Relaxed structures: Ba2Y2Ge2O

In Ba2Y2Ge2O, every Ge atom was replaced by Si or Sn. Each began in the structure of Ba2Y2Ge2O, and the atoms and the lattice relaxed within its symmetry.

Ba2Y2Ge2O (I4/mmm), relaxed in PBEsol (VASP):
{"group": "I4/mmm", "cell": {"a": 4.643, "c": 17.221}, "sites": [["Ba", "4e", 0, 0, 0.1745], ["Ge", "4e", 0, 0, 0.383], ["O", "2a", 0, 0, 0], ["Y", "4c", 0, 0.5, 0]]}

Ba2Y2Ge2O (I4/mmm), relaxed in rMS-RPBEl (VASP):
{"group": "I4/mmm", "cell": {"a": 4.728, "c": 17.613}, "sites": [["Ba", "4e", 0, 0, 0.173], ["Ge", "4e", 0, 0, 0.3832], ["O", "2a", 0, 0, 0], ["Y", "4c", 0, 0.5, 0]]}

Ba2Y2Si2O (I4/mmm), relaxed in PBEsol (VASP):
{"group": "I4/mmm", "cell": {"a": 4.633, "c": 17.125}, "sites": [["Ba", "4e", 0, 0, 0.1747], ["O", "2a", 0, 0, 0], ["Si", "4e", 0, 0, 0.384], ["Y", "4c", 0, 0.5, 0]]}

Ba2Y2Si2O (I4/mmm), relaxed in rMS-RPBEl (VASP):
{"group": "I4/mmm", "cell": {"a": 4.715, "c": 17.611}, "sites": [["Ba", "4e", 0, 0, 0.1726], ["O", "2a", 0, 0, 0], ["Si", "4e", 0, 0, 0.3855], ["Y", "4c", 0, 0.5, 0]]}

Ba2Y2Sn2O (I4/mmm), relaxed in PBEsol (VASP):
{"group": "I4/mmm", "cell": {"a": 4.771, "c": 18.0}, "sites": [["Ba", "4e", 0, 0, 0.172], ["O", "2a", 0, 0, 0], ["Sn", "4e", 0, 0, 0.3801], ["Y", "4c", 0, 0.5, 0]]}

Ba2Y2Sn2O (I4/mmm), relaxed in rMS-RPBEl (VASP):
{"group": "I4/mmm", "cell": {"a": 4.855, "c": 18.425}, "sites": [["Ba", "4e", 0, 0, 0.1706], ["O", "2a", 0, 0, 0], ["Sn", "4e", 0, 0, 0.3815], ["Y", "4c", 0, 0.5, 0]]}

Ba2Y2Sn2O (I4/mmm), held on the lattice of Ba2Y2Ge2O, relaxed in r2SCAN (VASP):
{"group": "I4/mmm", "cell": {"a": 4.7, "c": 17.468}, "sites": [["Ba", "4e", 0, 0, 0.1761], ["O", "2a", 0, 0, 0], ["Sn", "4e", 0, 0, 0.378], ["Y", "4c", 0, 0.5, 0]]}

Ba2Y2Sn2O (I4/mmm), held on the lattice of Ba2Y2Ge2O, relaxed in PBEsol (VASP):
{"group": "I4/mmm", "cell": {"a": 4.643, "c": 17.221}, "sites": [["Ba", "4e", 0, 0, 0.1763], ["O", "2a", 0, 0, 0], ["Sn", "4e", 0, 0, 0.3773], ["Y", "4c", 0, 0.5, 0]]}

Ba2Y2Sn2O (I4/mmm), held on the lattice of Ba2Y2Ge2O, relaxed in rMS-RPBEl (VASP):
{"group": "I4/mmm", "cell": {"a": 4.728, "c": 17.604}, "sites": [["Ba", "4e", 0, 0, 0.1753], ["O", "2a", 0, 0, 0], ["Sn", "4e", 0, 0, 0.3783], ["Y", "4c", 0, 0.5, 0]]}
